Relaxed point defects in SeTeLa4O4 (P4/mmm)

Each is one defect in a periodic cell, named by the atoms that it adds and removes. Nearby atoms may have rearranged, and its site needn't be the most stable one. Unless it was free, the lattice is the bulk crystal's, which may come from another functional.

As in place of one Se atom (AsLa32O32Se7Te8, charge +1), loosely relaxed in r2SCAN:
80
Lattice="8.1554 8.1554 0 -8.1554 8.1554 0 0 0 12.9797" pbc="T T T"
Se 0.003 4.097 -0.001
Se 4.051 4.121 0.002
Se -4.347 8.156 0.002
As 7.528 8.155 0.001
Se 0.003 12.213 -0.001
Se 4.052 12.193 0.002
La -2.026 2.078 2.034
La 2.025 2.069 1.999
La -2.054 6.092 1.98
La 2 6.072 1.998
La -2.054 10.219 1.98
La 2 10.239 1.998
La -2.026 14.233 2.034
La 2.026 14.242 2
O -2.056 8.156 3.134
O 2.032 8.155 3.136
O 0.007 2.063 3.232
O -2.05 4.125 3.233
O 2.02 4.081 3.221
O -4.095 6.11 3.176
O -0.016 6.111 3.185
O 4.051 6.106 3.19
O -6.142 8.156 3.159
O -4.096 10.202 3.175
O -0.017 10.201 3.185
O 4.051 10.205 3.19
O -2.05 12.186 3.233
O 2.02 12.23 3.221
O 0.007 14.248 3.232
O 6.104 8.155 3.267
La 4.062 4.076 4.433
La -4.096 8.156 4.38
La -0.011 8.156 4.38
La 4.058 8.156 4.404
La 8.146 8.155 4.422
La 4.061 12.236 4.432
La -0.012 4.09 4.453
La -0.012 12.221 4.455
Te -6.111 6.121 6.495
Te -2.059 6.147 6.492
Te 2.017 6.13 6.493
Te 6.092 6.101 6.492
Te -6.111 10.191 6.495
Te -2.058 10.164 6.492
Te 2.019 10.182 6.493
Te 6.091 10.212 6.49
La -0.009 4.091 8.525
La 4.063 4.075 8.547
La -0.011 12.221 8.524
La 4.062 12.235 8.547
La -4.093 8.156 8.598
La -0.009 8.157 8.598
La 4.061 8.155 8.577
La 8.146 8.157 8.556
O 0.009 2.064 9.748
O -2.046 4.125 9.744
O 6.109 8.156 9.713
O -2.046 12.186 9.745
O 0.008 14.248 9.746
O 2.024 4.081 9.759
O -4.094 6.109 9.802
O -0.015 6.112 9.794
O 4.052 6.106 9.788
O -6.138 8.156 9.816
O -2.051 8.156 9.846
O 2.036 8.156 9.844
O -4.094 10.202 9.803
O -0.015 10.201 9.795
O 4.051 10.205 9.788
O 2.023 12.23 9.758
La -2.023 2.079 10.944
La -2.023 14.233 10.945
La 2.03 2.067 10.981
La -2.051 6.092 10.998
La 2.005 6.071 10.982
La -2.051 10.22 11
La 2.005 10.24 10.983
La 2.029 14.243 10.977
Se 0.209 8.155 12.978
Se 4.964 8.157 12.974

As in place of one Se atom (AsLa32O32Se7Te8, atomic moments summing to 0.5 μB), loosely relaxed in r2SCAN:
80
Lattice="8.1554 8.1554 0 -8.1554 8.1554 0 0 0 12.9797" pbc="T T T"
Se -4.075 4.076 0.002
Se 4.079 4.08 -0.001
Se 0.002 8.156 -0.001
La -6.105 6.129 1.97
La -2.049 6.122 1.952
La 2.049 6.121 1.952
La 6.105 6.129 1.97
La -6.105 10.187 1.969
La -2.05 10.193 1.952
La 2.048 10.194 1.952
La 6.105 10.184 1.969
O 0.001 10.196 3.149
O 0.001 2.042 3.18
O -2.043 4.081 3.165
O 2.043 4.081 3.168
O -4.063 6.121 3.181
O 0.001 6.119 3.15
O 4.065 6.121 3.181
O -6.103 8.158 3.196
O -2.039 8.158 3.166
O 2.038 8.158 3.165
O 6.102 8.157 3.196
O -4.064 10.194 3.183
O 4.065 10.194 3.182
O -2.043 12.233 3.167
O 2.042 12.234 3.167
O 0.001 14.273 3.181
La 0 0.002 4.39
La -4.076 4.08 4.391
La 0 4.086 4.379
La 4.08 4.081 4.392
La -4.065 8.157 4.401
La 0.001 8.158 4.375
La 4.067 8.157 4.401
La 0 12.229 4.379
Te -2.036 2.04 6.483
Te 2.038 2.039 6.482
Te -6.118 6.122 6.483
Te -2.041 6.114 6.483
Te 2.044 6.111 6.481
Te 6.121 6.122 6.485
Te -2.042 10.201 6.484
Te 2.044 10.201 6.481
La 0 0.001 8.579
La -4.076 4.08 8.573
La 0.001 4.088 8.587
La 4.078 4.08 8.572
La -4.065 8.157 8.565
La 0.002 8.158 8.591
La 4.067 8.158 8.564
La 0.002 12.229 8.586
O 0.001 2.043 9.786
O -2.041 4.082 9.797
O 2.045 4.081 9.797
O -4.063 6.12 9.783
O 0 6.12 9.816
O 4.063 6.12 9.782
O -6.1 8.158 9.77
O -2.037 8.157 9.799
O 2.04 8.158 9.801
O 6.103 8.157 9.772
O -4.064 10.194 9.783
O 0.001 10.196 9.815
O 4.065 10.195 9.784
O -2.041 12.232 9.794
O 2.046 12.234 9.797
O 0 14.271 9.787
La -6.102 6.129 10.997
La -2.047 6.121 11.014
La 2.05 6.121 11.013
La 6.104 6.124 10.993
La -6.103 10.186 10.997
La -2.047 10.194 11.012
La 2.05 10.195 11.013
La 6.107 10.187 10.995
Se -0.002 3.918 12.976
Se -4.049 8.155 12.975
Se 4.05 8.158 12.972
As 8.153 8.155 12.978
Se -0.001 12.398 12.972
